Relaxed crystal structures

LuY3Te4 (Pm-3m), relaxed in r2SCAN:
{"group": "Pm-3m", "cell": {"a": 6.131}, "sites": [["Lu", "1a", 0, 0, 0], ["Y", "3c", 0, 0.5, 0.5], ["Te", "1b", 0.5, 0.5, 0.5], ["Te", "3d", 0.5, 0, 0]]}

YCd3 (Pm-3m), relaxed in PBE:
{"group": "Pm-3m", "cell": {"a": 4.599}, "sites": [["Y", "1a", 0, 0, 0], ["Cd", "3c", 0, 0.5, 0.5]]}

CaY3Te4 (Pm-3m), relaxed in r2SCAN:
{"group": "Pm-3m", "cell": {"a": 6.2}, "sites": [["Ca", "1a", 0, 0, 0], ["Y", "3c", 0, 0.5, 0.5], ["Te", "1b", 0.5, 0.5, 0.5], ["Te", "3d", 0.5, 0, 0]]}

YAl3 (Pm-3m), relaxed in PBE:
{"group": "Pm-3m", "cell": {"a": 4.259}, "sites": [["Y", "1a", 0, 0, 0], ["Al", "3c", 0, 0.5, 0.5]]}
